Relaxed structures from a DFT study of Mn on Pt's site at the coherent twin boundary on (111) in Pt (Fm-3m)

They can include metastable forms and reference structures, such as a clean host or a free molecule. Learned potentials proposed many of the starting structures, and made any amorphous part.

A guest at one site (MnPt191, net moment 7.9 μB), relaxed in r2SCAN:
192
Lattice="8.3613 -4.8274 0 0 9.6548 0 0 0 36.4897" pbc="T T T"
Pt 5.574 -3.218 2.239
Pt 1.408 -0.78 2.239
Pt 4.166 -0.78 2.239
Pt 6.967 -0.804 2.239
Pt 0.028 1.61 2.239
Mn 2.787 1.609 2.237
Pt 5.546 1.61 2.239
Pt 1.407 3.998 2.239
Pt 4.167 3.998 2.239
Pt 6.968 4.023 2.239
Pt 0 6.437 2.239
Pt 2.787 6.436 2.239
Pt 6.983 -4.011 4.506
Pt 5.556 -1.602 4.506
Pt 8.347 -1.601 4.508
Pt 1.41 0.814 4.481
Pt 4.164 0.814 4.481
Pt 6.953 0.816 4.506
Pt 2.787 3.199 4.481
Pt 5.588 3.226 4.508
Pt 1.391 5.613 4.506
Pt 4.183 5.613 4.506
Pt 2.787 8.03 4.508
Pt 0.018 8.053 4.506
Pt 6.966 -2.413 6.781
Pt 2.787 0 6.76
Pt 5.58 -0.003 6.789
Pt 8.36 0.001 6.781
Pt 1.393 2.414 6.76
Pt 4.181 2.414 6.76
Pt 6.969 2.414 6.781
Pt 2.787 4.834 6.789
Pt 5.575 4.828 6.781
Pt 8.355 4.824 6.789
Pt 1.393 7.24 6.781
Pt 4.181 7.24 6.781
Pt 5.574 -3.218 9.084
Pt 1.391 -0.801 9.08
Pt 4.183 -0.801 9.08
Pt 6.976 -0.809 9.091
Pt 0.002 1.606 9.08
Pt 2.787 1.609 9.065
Pt 5.572 1.606 9.08
Pt 1.397 4.023 9.08
Pt 4.177 4.023 9.08
Pt 6.96 4.018 9.091
Pt 0 6.437 9.084
Pt 2.787 6.446 9.091
Pt 4.181 -2.412 11.386
Pt 6.969 -2.415 11.386
Pt 0 0 11.385
Pt 2.787 0.001 11.378
Pt 5.574 0 11.385
Pt 1.395 2.413 11.378
Pt 4.18 2.413 11.378
Pt 6.967 2.412 11.386
Pt 0.002 4.827 11.386
Pt 2.787 4.828 11.385
Pt 5.572 4.827 11.386
Pt 1.393 7.243 11.386
Pt 6.968 -4.022 13.656
Pt 2.787 -1.609 13.656
Pt 5.574 -1.609 13.656
Pt 1.394 0.805 13.653
Pt 4.18 0.805 13.653
Pt 6.967 0.805 13.656
Pt 0 3.218 13.656
Pt 2.787 3.217 13.653
Pt 5.574 3.218 13.656
Pt 1.393 5.631 13.656
Pt 4.181 5.631 13.656
Pt 0.001 8.046 13.656
Pt 5.574 -3.218 15.93
Pt 1.394 -0.804 15.93
Pt 4.18 -0.804 15.93
Pt 6.968 -0.805 15.931
Pt 0 1.609 15.93
Pt 2.787 1.609 15.929
Pt 5.574 1.609 15.93
Pt 1.394 4.023 15.93
Pt 4.18 4.023 15.93
Pt 6.968 4.023 15.931
Pt 0 6.437 15.93
Pt 2.787 6.436 15.931
Pt 4.181 -2.414 18.207
Pt 6.968 -2.414 18.207
Pt 0 0 18.207
Pt 2.787 0 18.207
Pt 5.574 0 18.207
Pt 1.394 2.414 18.207
Pt 4.181 2.414 18.207
Pt 6.968 2.414 18.207
Pt 0 4.827 18.207
Pt 2.787 4.827 18.207
Pt 5.574 4.827 18.207
Pt 1.393 7.241 18.207
Pt 6.968 -4.023 20.483
Pt 2.787 -1.609 20.484
Pt 5.574 -1.609 20.483
Pt 1.394 0.805 20.484
Pt 4.181 0.805 20.484
Pt 6.968 0.804 20.483
Pt 0 3.218 20.484
Pt 2.787 3.218 20.484
Pt 5.574 3.218 20.484
Pt 1.394 5.632 20.483
Pt 4.18 5.632 20.483
Pt 0 8.046 20.483
Pt 5.574 -3.218 22.758
Pt 1.394 -0.804 22.759
Pt 4.18 -0.804 22.759
Pt 6.968 -0.805 22.758
Pt 0 1.609 22.759
Pt 2.787 1.609 22.761
Pt 5.574 1.609 22.759
Pt 1.394 4.023 22.759
Pt 4.18 4.023 22.759
Pt 6.968 4.023 22.758
Pt 0 6.437 22.758
Pt 2.787 6.436 22.758
Pt 4.18 -2.414 25.029
Pt 6.968 -2.413 25.029
Pt 0.001 0.001 25.031
Pt 2.787 0.001 25.033
Pt 5.573 0.001 25.031
Pt 1.394 2.413 25.033
Pt 4.18 2.413 25.033
Pt 6.968 2.414 25.029
Pt 0 4.827 25.029
Pt 2.787 4.826 25.031
Pt 5.575 4.827 25.029
Pt 1.394 7.241 25.029
Pt 6.967 -4.023 27.329
Pt 2.787 -1.609 27.331
Pt 5.574 -1.609 27.329
Pt 1.393 0.804 27.338
Pt 4.181 0.804 27.338
Pt 6.968 0.804 27.329
Pt 0 3.218 27.331
Pt 2.787 3.219 27.338
Pt 5.574 3.218 27.331
Pt 1.394 5.632 27.329
Pt 4.181 5.632 27.329
Pt 0 8.046 27.329
Pt 4.181 -2.412 29.631
Pt 6.968 -2.415 29.631
Pt 0 0 29.635
Pt 2.787 0.001 29.639
Pt 5.574 0 29.635
Pt 1.394 2.413 29.639
Pt 4.18 2.413 29.639
Pt 6.967 2.413 29.631
Pt 0.001 4.827 29.631
Pt 2.787 4.827 29.635
Pt 5.573 4.827 29.631
Pt 1.393 7.242 29.631
Pt 5.574 -3.218 31.903
Pt 1.396 -0.803 31.908
Pt 4.178 -0.803 31.908
Pt 6.962 -0.801 31.897
Pt 0.003 1.611 31.908
Pt 2.787 1.609 31.923
Pt 5.572 1.611 31.908
Pt 1.394 4.02 31.908
Pt 4.181 4.02 31.908
Pt 6.973 4.026 31.897
Pt 0 6.437 31.903
Pt 2.787 6.43 31.897
Pt 6.967 -4.022 34.179
Pt 5.574 -1.61 34.179
Pt 8.354 -1.605 34.172
Pt 1.394 0.805 34.201
Pt 4.18 0.805 34.201
Pt 6.968 0.805 34.179
Pt 2.787 3.218 34.201
Pt 5.582 3.223 34.172
Pt 1.393 5.632 34.179
Pt 4.181 5.632 34.179
Pt 0 8.045 34.179
Pt 2.787 8.037 34.172
Pt 4.183 -2.396 36.46
Pt 6.982 -2.425 36.46
Pt 2.787 0.018 36.483
Pt 5.588 -0.008 36.458
Pt 1.409 2.405 36.483
Pt 4.165 2.405 36.483
Pt 6.954 2.402 36.46
Pt 0.017 4.821 36.46
Pt 2.787 4.843 36.458
Pt 5.558 4.821 36.46
Pt 8.348 4.82 36.458
Pt 1.391 7.259 36.46

A guest at one site (MnPt191, net moment 6.9 μB), relaxed in r2SCAN:
192
Lattice="8.3613 -4.8274 0 0 9.6548 0 0 0 36.4897" pbc="T T T"
Pt 5.574 -3.218 2.238
Pt 1.396 -0.803 2.247
Pt 4.178 -0.803 2.247
Pt 6.962 -0.801 2.233
Pt 0.003 1.61 2.247
Pt 5.572 1.61 2.247
Pt 1.394 4.02 2.247
Pt 4.18 4.02 2.247
Pt 6.973 4.026 2.233
Pt 0 6.437 2.238
Pt 2.787 6.43 2.233
Pt 2.787 1.609 2.264
Pt 6.967 -4.023 4.515
Pt 5.575 -1.609 4.515
Pt 8.356 -1.606 4.509
Pt 1.395 0.805 4.544
Pt 4.18 0.805 4.544
Pt 6.968 0.804 4.515
Pt 2.787 3.217 4.544
Pt 5.579 3.221 4.509
Pt 1.394 5.632 4.515
Pt 4.181 5.632 4.515
Pt 0 8.045 4.515
Pt 2.787 8.04 4.509
Pt 4.184 -2.397 6.788
Pt 6.98 -2.424 6.788
Pt 2.787 0.017 6.827
Pt 5.589 -0.009 6.791
Pt 1.408 2.405 6.827
Pt 4.166 2.405 6.827
Pt 6.955 2.403 6.788
Pt 0.016 4.822 6.788
Pt 2.787 4.844 6.791
Pt 5.559 4.822 6.788
Pt 8.346 4.819 6.791
Pt 1.391 7.257 6.788
Pt 5.574 -3.218 9.085
Pt 1.4 -0.778 9.085
Pt 4.174 -0.778 9.085
Pt 6.978 -0.81 9.085
Pt 0.026 1.602 9.085
Mn 2.787 1.609 9.085
Pt 5.548 1.602 9.085
Pt 1.413 4.004 9.085
Pt 4.161 4.004 9.085
Pt 6.958 4.017 9.085
Pt 0 6.437 9.085
Pt 2.787 6.448 9.085
Pt 2.787 0.017 11.344
Pt 1.408 2.405 11.344
Pt 4.166 2.405 11.344
Pt 4.184 -2.397 11.383
Pt 6.98 -2.424 11.383
Pt 5.589 -0.009 11.379
Pt 6.955 2.403 11.383
Pt 0.016 4.822 11.383
Pt 2.787 4.844 11.379
Pt 5.559 4.822 11.383
Pt 8.346 4.819 11.379
Pt 1.391 7.257 11.383
Pt 1.395 0.805 13.627
Pt 4.18 0.805 13.627
Pt 2.787 3.217 13.627
Pt 6.967 -4.023 13.656
Pt 5.575 -1.609 13.656
Pt 8.356 -1.606 13.661
Pt 6.968 0.804 13.656
Pt 5.579 3.221 13.661
Pt 1.394 5.632 13.656
Pt 4.181 5.632 13.656
Pt 0 8.045 13.656
Pt 2.787 8.04 13.661
Pt 5.574 -3.218 15.933
Pt 1.396 -0.803 15.924
Pt 4.178 -0.803 15.924
Pt 6.962 -0.801 15.938
Pt 0.003 1.61 15.924
Pt 2.787 1.609 15.907
Pt 5.572 1.61 15.924
Pt 1.394 4.02 15.924
Pt 4.18 4.02 15.924
Pt 6.973 4.026 15.938
Pt 0 6.437 15.933
Pt 2.787 6.43 15.938
Pt 4.181 -2.412 18.208
Pt 6.969 -2.415 18.208
Pt 0 0 18.204
Pt 2.787 0.001 18.197
Pt 5.574 0 18.204
Pt 1.395 2.413 18.197
Pt 4.18 2.413 18.197
Pt 6.967 2.413 18.208
Pt 0.001 4.827 18.208
Pt 2.787 4.827 18.204
Pt 5.573 4.827 18.208
Pt 1.393 7.242 18.208
Pt 6.967 -4.023 20.484
Pt 2.787 -1.608 20.481
Pt 5.575 -1.609 20.484
Pt 1.393 0.804 20.474
Pt 4.181 0.804 20.474
Pt 6.968 0.804 20.484
Pt 0.001 3.218 20.481
Pt 2.787 3.219 20.474
Pt 5.573 3.218 20.481
Pt 1.394 5.633 20.484
Pt 4.18 5.633 20.484
Pt -0.001 8.046 20.484
Pt 5.574 -3.218 22.76
Pt 1.393 -0.803 22.755
Pt 4.181 -0.803 22.755
Pt 6.969 -0.805 22.758
Pt 0.001 1.608 22.755
Pt 2.787 1.609 22.75
Pt 5.573 1.608 22.755
Pt 1.395 4.022 22.755
Pt 4.179 4.022 22.755
Pt 6.967 4.022 22.758
Pt 0 6.437 22.76
Pt 2.787 6.438 22.758
Pt 4.181 -2.413 25.029
Pt 6.968 -2.414 25.029
Pt 0 0 25.028
Pt 2.787 0.001 25.026
Pt 5.574 0 25.028
Pt 1.394 2.413 25.026
Pt 4.18 2.413 25.026
Pt 6.967 2.413 25.029
Pt 0.001 4.827 25.029
Pt 2.787 4.827 25.028
Pt 5.573 4.827 25.029
Pt 1.393 7.242 25.029
Pt 6.968 -4.023 27.33
Pt 2.787 -1.609 27.33
Pt 5.574 -1.609 27.33
Pt 1.394 0.805 27.33
Pt 4.181 0.805 27.33
Pt 6.968 0.805 27.33
Pt 0 3.218 27.33
Pt 2.787 3.218 27.33
Pt 5.574 3.218 27.33
Pt 1.393 5.632 27.33
Pt 4.181 5.632 27.33
Pt 0 8.046 27.33
Pt 4.181 -2.413 29.631
Pt 6.968 -2.414 29.631
Pt 0 0 29.632
Pt 2.787 0.001 29.634
Pt 5.574 0 29.632
Pt 1.394 2.413 29.634
Pt 4.18 2.413 29.634
Pt 6.967 2.413 29.631
Pt 0.001 4.827 29.631
Pt 2.787 4.827 29.632
Pt 5.573 4.827 29.631
Pt 1.393 7.242 29.631
Pt 5.574 -3.218 31.901
Pt 1.393 -0.803 31.905
Pt 4.181 -0.803 31.905
Pt 6.969 -0.805 31.902
Pt 0.001 1.608 31.905
Pt 2.787 1.609 31.91
Pt 5.573 1.608 31.905
Pt 1.395 4.022 31.905
Pt 4.179 4.022 31.905
Pt 6.967 4.022 31.902
Pt 0 6.437 31.901
Pt 2.787 6.438 31.902
Pt 6.967 -4.023 34.176
Pt 2.787 -1.608 34.179
Pt 5.575 -1.609 34.176
Pt 1.393 0.804 34.186
Pt 4.181 0.804 34.186
Pt 6.968 0.804 34.176
Pt 0.001 3.218 34.179
Pt 2.787 3.219 34.186
Pt 5.573 3.218 34.179
Pt 1.394 5.633 34.176
Pt 4.18 5.633 34.176
Pt -0.001 8.046 34.176
Pt 4.181 -2.412 36.452
Pt 6.969 -2.415 36.452
Pt 0 0 36.457
Pt 2.787 0.001 36.463
Pt 5.574 0 36.457
Pt 1.395 2.413 36.463
Pt 4.18 2.413 36.463
Pt 6.967 2.413 36.452
Pt 0.001 4.827 36.452
Pt 2.787 4.827 36.457
Pt 5.573 4.827 36.452
Pt 1.393 7.242 36.452

A guest at one site (MnPt191, net moment 7.7 μB), relaxed in r2SCAN:
192
Lattice="8.3613 -4.8274 0 0 9.6548 0 0 0 36.4897" pbc="T T T"
Pt 5.568 -3.215 2.236
Pt 4.182 -0.805 2.241
Pt 6.968 -0.803 2.241
Pt 2.793 1.612 2.236
Pt 5.573 1.608 2.241
Pt 1.394 4.024 2.241
Pt 4.18 4.022 2.241
Pt 0 6.43 2.236
Pt 2.788 6.436 2.241
Pt 1.393 -0.804 2.269
Pt 0 1.609 2.269
Pt 6.968 4.023 2.269
Pt 2.802 -1.618 4.52
Pt 5.594 -1.617 4.518
Pt 4.163 0.791 4.518
Pt 6.965 0.826 4.518
Pt 0 3.236 4.52
Pt 2.767 3.21 4.518
Pt 5.559 3.21 4.52
Pt 4.198 5.619 4.518
Pt 1.396 5.654 4.518
Pt 6.987 -4.034 4.553
Pt 1.375 0.794 4.553
Pt 0 8.068 4.553
Pt 4.186 -2.417 6.779
Pt 6.985 -2.437 6.787
Mn 0 0 6.82
Pt 2.759 -0.003 6.787
Pt 5.574 0 6.775
Pt 1.377 2.39 6.787
Pt 4.175 2.41 6.779
Pt 6.979 2.44 6.787
Pt 0 4.834 6.779
Pt 2.787 4.827 6.775
Pt 5.603 4.824 6.787
Pt 1.382 7.267 6.787
Pt 5.565 -3.213 9.081
Pt 1.395 -0.805 9.064
Pt 4.174 -0.795 9.072
Pt 6.963 -0.815 9.072
Pt 0 1.61 9.064
Pt 2.796 1.614 9.081
Pt 5.586 1.61 9.072
Pt 1.399 4.012 9.072
Pt 4.188 4.033 9.072
Pt 6.967 4.022 9.064
Pt 0 6.426 9.081
Pt 2.775 6.438 9.072
Pt 4.173 -2.41 11.376
Pt 6.964 -2.418 11.382
Pt 0 0 11.368
Pt 2.786 0.005 11.382
Pt 5.574 0 11.378
Pt 1.398 2.41 11.382
Pt 4.188 2.418 11.376
Pt 6.973 2.412 11.382
Pt 0 4.819 11.376
Pt 2.787 4.827 11.378
Pt 5.576 4.833 11.382
Pt 1.388 7.24 11.382
Pt 6.968 -4.023 13.651
Pt 2.786 -1.608 13.651
Pt 5.571 -1.608 13.655
Pt 1.393 0.804 13.651
Pt 4.183 0.807 13.655
Pt 6.969 0.801 13.655
Pt 0 3.217 13.651
Pt 2.79 3.219 13.655
Pt 5.575 3.219 13.651
Pt 1.393 5.629 13.655
Pt 4.178 5.634 13.655
Pt 0 8.046 13.651
Pt 5.574 -3.218 15.929
Pt 1.393 -0.804 15.926
Pt 4.18 -0.804 15.929
Pt 6.968 -0.805 15.929
Pt 0 1.609 15.926
Pt 2.788 1.609 15.929
Pt 5.575 1.61 15.929
Pt 1.393 4.022 15.929
Pt 4.181 4.023 15.929
Pt 6.968 4.023 15.926
Pt 0 6.436 15.929
Pt 2.787 6.437 15.929
Pt 4.181 -2.414 18.206
Pt 6.968 -2.414 18.204
Pt 0 0 18.203
Pt 2.787 0 18.204
Pt 5.574 0 18.206
Pt 1.393 2.414 18.204
Pt 4.18 2.413 18.206
Pt 6.968 2.414 18.204
Pt 0 4.828 18.206
Pt 2.787 4.827 18.206
Pt 5.574 4.827 18.204
Pt 1.394 7.241 18.204
Pt 6.968 -4.023 20.481
Pt 2.787 -1.609 20.481
Pt 5.575 -1.609 20.482
Pt 1.393 0.804 20.481
Pt 4.18 0.804 20.482
Pt 6.968 0.805 20.482
Pt 0 3.218 20.481
Pt 2.787 3.218 20.482
Pt 5.574 3.218 20.481
Pt 1.394 5.632 20.482
Pt 4.181 5.632 20.482
Pt 0 8.046 20.481
Pt 5.574 -3.218 22.756
Pt 1.393 -0.804 22.757
Pt 4.18 -0.805 22.757
Pt 6.968 -0.805 22.757
Pt 0 1.609 22.757
Pt 2.787 1.609 22.756
Pt 5.574 1.609 22.757
Pt 1.393 4.023 22.757
Pt 4.181 4.023 22.757
Pt 6.968 4.023 22.757
Pt 0 6.437 22.756
Pt 2.787 6.437 22.757
Pt 4.18 -2.414 25.028
Pt 6.968 -2.414 25.029
Pt 0 0 25.03
Pt 2.787 0 25.029
Pt 5.574 0 25.028
Pt 1.393 2.413 25.029
Pt 4.181 2.414 25.028
Pt 6.968 2.414 25.029
Pt 0 4.827 25.028
Pt 2.787 4.827 25.028
Pt 5.575 4.827 25.029
Pt 1.393 7.242 25.029
Pt 6.968 -4.023 27.333
Pt 2.787 -1.609 27.331
Pt 5.574 -1.609 27.329
Pt 1.394 0.805 27.333
Pt 4.181 0.805 27.329
Pt 6.968 0.804 27.329
Pt 0 3.218 27.331
Pt 2.787 3.218 27.329
Pt 5.574 3.218 27.331
Pt 1.394 5.632 27.329
Pt 4.181 5.632 27.329
Pt 0 8.045 27.333
Pt 4.182 -2.415 29.631
Pt 6.969 -2.414 29.634
Pt 0 0 29.638
Pt 2.786 -0.001 29.634
Pt 5.574 0 29.629
Pt 1.392 2.413 29.634
Pt 4.179 2.413 29.631
Pt 6.967 2.415 29.634
Pt 0 4.829 29.631
Pt 2.787 4.827 29.629
Pt 5.575 4.826 29.634
Pt 1.394 7.242 29.634
Pt 5.575 -3.219 31.904
Pt 1.394 -0.805 31.911
Pt 4.181 -0.805 31.902
Pt 6.968 -0.804 31.902
Pt 0 1.61 31.911
Pt 2.786 1.609 31.904
Pt 5.573 1.609 31.902
Pt 1.393 4.023 31.902
Pt 4.18 4.022 31.902
Pt 6.967 4.023 31.911
Pt 0 6.438 31.904
Pt 2.788 6.437 31.902
Pt 6.969 -4.024 34.187
Pt 2.788 -1.609 34.181
Pt 5.576 -1.609 34.176
Pt 1.392 0.804 34.187
Pt 4.18 0.803 34.176
Pt 6.967 0.806 34.176
Pt 0 3.219 34.181
Pt 2.785 3.218 34.176
Pt 5.574 3.218 34.181
Pt 1.394 5.633 34.176
Pt 4.182 5.631 34.176
Pt 0 8.047 34.187
Pt 4.176 -2.411 36.447
Pt 4.185 2.416 36.447
Pt 0 4.822 36.447
Pt 6.968 -2.417 36.46
Pt 0 0 36.478
Pt 2.784 0.001 36.46
Pt 5.574 0 36.452
Pt 1.393 2.411 36.46
Pt 6.97 2.416 36.46
Pt 2.787 4.827 36.452
Pt 5.577 4.829 36.46
Pt 1.391 7.243 36.46

A guest at one site (MnPt191, net moment 8.2 μB), relaxed in r2SCAN:
192
Lattice="8.3613 -4.8274 0 0 9.6548 0 0 0 36.4897" pbc="T T T"
Pt 4.194 -0.812 2.245
Pt 6.984 -0.811 2.246
Pt 5.56 1.598 2.246
Pt 8.359 1.627 2.246
Pt 1.394 4.038 2.245
Pt 4.164 4.016 2.246
Pt 6.955 4.015 2.245
Pt 5.588 6.426 2.246
Pt 2.79 6.454 2.246
Pt 1.394 -0.787 2.27
Pt 0.016 1.6 2.27
Pt 2.772 1.6 2.27
Pt 6.996 -4.023 4.513
Pt 2.773 -1.584 4.513
Pt 5.574 -1.609 4.514
Mn 1.394 0.805 4.515
Pt 4.152 0.805 4.513
Pt 6.968 0.805 4.514
Pt 0.014 3.193 4.513
Pt 2.773 3.193 4.513
Pt 5.575 3.219 4.514
Pt 1.394 5.631 4.514
Pt 4.181 5.632 4.514
Pt 0.014 8.07 4.513
Pt 6.954 -2.406 6.779
Pt 0.016 0.009 6.754
Pt 2.771 0.009 6.754
Pt 5.56 0.012 6.778
Pt 8.358 -0.018 6.778
Pt 1.394 2.395 6.754
Pt 4.194 2.421 6.779
Pt 6.985 2.42 6.778
Pt 2.79 4.809 6.778
Pt 5.588 4.839 6.778
Pt 1.394 7.226 6.779
Pt 4.163 7.248 6.778
Pt 1.394 -0.801 9.059
Pt 4.201 -0.816 9.091
Pt 6.977 -0.805 9.084
Pt 0.003 1.607 9.059
Pt 2.784 1.607 9.059
Pt 5.569 1.601 9.084
Pt 8.357 1.618 9.084
Pt 1.394 4.046 9.091
Pt 4.171 4.022 9.084
Pt 6.947 4.011 9.091
Pt 2.791 6.445 9.084
Pt 5.58 6.429 9.084
Pt 4.184 -2.415 11.39
Pt 6.973 -2.416 11.381
Pt 0 0 11.371
Pt 2.787 0 11.371
Pt 5.577 -0.002 11.39
Pt 1.394 2.413 11.371
Pt 4.176 2.411 11.381
Pt 6.965 2.412 11.39
Pt 0 4.831 11.39
Pt 2.787 4.831 11.39
Pt 5.571 4.826 11.39
Pt 1.394 7.247 11.381
Pt 1.394 0.805 13.645
Pt 6.969 -4.024 13.653
Pt 2.787 -1.607 13.653
Pt 5.576 -1.61 13.659
Pt 4.179 0.804 13.653
Pt 6.968 0.805 13.659
Pt 0.002 3.217 13.653
Pt 2.786 3.217 13.653
Pt 5.572 3.217 13.659
Pt 1.394 5.634 13.659
Pt 4.181 5.632 13.659
Pt 0 8.047 13.653
Pt 5.575 -3.218 15.931
Pt 1.394 -0.804 15.927
Pt 4.18 -0.804 15.93
Pt 6.968 -0.805 15.931
Pt 0.001 1.609 15.927
Pt 2.787 1.609 15.927
Pt 5.574 1.609 15.931
Pt 1.394 4.022 15.93
Pt 4.18 4.023 15.931
Pt 6.969 4.023 15.93
Pt 0 6.437 15.931
Pt 2.787 6.437 15.931
Pt 4.181 -2.414 18.207
Pt 6.968 -2.414 18.207
Pt 0 0 18.205
Pt 2.787 0 18.205
Pt 5.574 0 18.207
Pt 1.394 2.413 18.205
Pt 4.18 2.413 18.207
Pt 6.968 2.414 18.207
Pt 0 4.827 18.207
Pt 2.787 4.827 18.207
Pt 5.574 4.827 18.207
Pt 1.394 7.242 18.207
Pt 6.968 -4.023 20.483
Pt 2.787 -1.609 20.483
Pt 5.575 -1.609 20.483
Pt 1.394 0.805 20.482
Pt 4.18 0.804 20.483
Pt 6.968 0.805 20.483
Pt 0 3.218 20.483
Pt 2.787 3.218 20.483
Pt 5.574 3.218 20.483
Pt 1.394 5.632 20.483
Pt 4.181 5.632 20.483
Pt 0 8.046 20.483
Pt 5.574 -3.218 22.758
Pt 1.394 -0.804 22.758
Pt 4.181 -0.805 22.758
Pt 6.968 -0.805 22.758
Pt 0 1.609 22.758
Pt 2.787 1.609 22.758
Pt 5.574 1.609 22.758
Pt 1.394 4.023 22.758
Pt 4.18 4.023 22.758
Pt 6.968 4.023 22.758
Pt 0 6.437 22.758
Pt 2.787 6.437 22.758
Pt 4.18 -2.413 25.029
Pt 6.968 -2.414 25.03
Pt 0 0 25.031
Pt 2.787 0 25.031
Pt 5.574 0 25.029
Pt 1.394 2.413 25.031
Pt 4.18 2.413 25.03
Pt 6.968 2.414 25.029
Pt 0 4.827 25.029
Pt 2.787 4.827 25.029
Pt 5.575 4.827 25.029
Pt 1.394 7.242 25.03
Pt 6.968 -4.023 27.332
Pt 2.787 -1.609 27.332
Pt 5.575 -1.61 27.33
Pt 1.394 0.805 27.336
Pt 4.18 0.804 27.332
Pt 6.968 0.805 27.328
Pt 0.001 3.218 27.332
Pt 2.787 3.218 27.332
Pt 5.573 3.218 27.33
Pt 1.394 5.633 27.33
Pt 4.181 5.632 27.328
Pt 0 8.046 27.332
Pt 4.181 -2.414 29.631
Pt 6.968 -2.414 29.633
Pt 0 0 29.638
Pt 2.787 0 29.638
Pt 5.574 0 29.631
Pt 1.394 2.414 29.638
Pt 4.18 2.413 29.633
Pt 6.967 2.414 29.631
Pt 0 4.828 29.631
Pt 2.787 4.828 29.631
Pt 5.574 4.827 29.631
Pt 1.394 7.242 29.633
Pt 5.575 -3.219 31.902
Pt 1.394 -0.804 31.91
Pt 4.181 -0.804 31.906
Pt 6.969 -0.805 31.902
Pt 0.001 1.609 31.91
Pt 2.786 1.609 31.91
Pt 5.574 1.608 31.902
Pt 1.394 4.023 31.906
Pt 4.18 4.023 31.902
Pt 6.968 4.023 31.906
Pt -0.001 6.437 31.902
Pt 2.788 6.437 31.902
Pt 6.97 -4.022 34.182
Pt 2.785 -1.608 34.182
Pt 5.569 -1.606 34.171
Pt 1.394 0.805 34.196
Pt 4.178 0.806 34.182
Pt 6.968 0.805 34.177
Pt 0 3.216 34.182
Pt 2.787 3.216 34.182
Pt 5.579 3.221 34.171
Pt 1.394 5.626 34.171
Pt 4.181 5.632 34.177
Pt 0.002 8.047 34.182
Pt 6.96 -2.409 36.448
Pt 4.188 2.418 36.448
Pt 1.394 7.232 36.448
Pt 4.181 -2.414 36.455
Pt 0 0 36.477
Pt 2.787 0 36.477
Pt 5.575 0 36.455
Pt 1.394 2.413 36.477
Pt 6.968 2.413 36.455
Pt -0.001 4.828 36.455
Pt 2.788 4.828 36.455
Pt 5.574 4.828 36.455
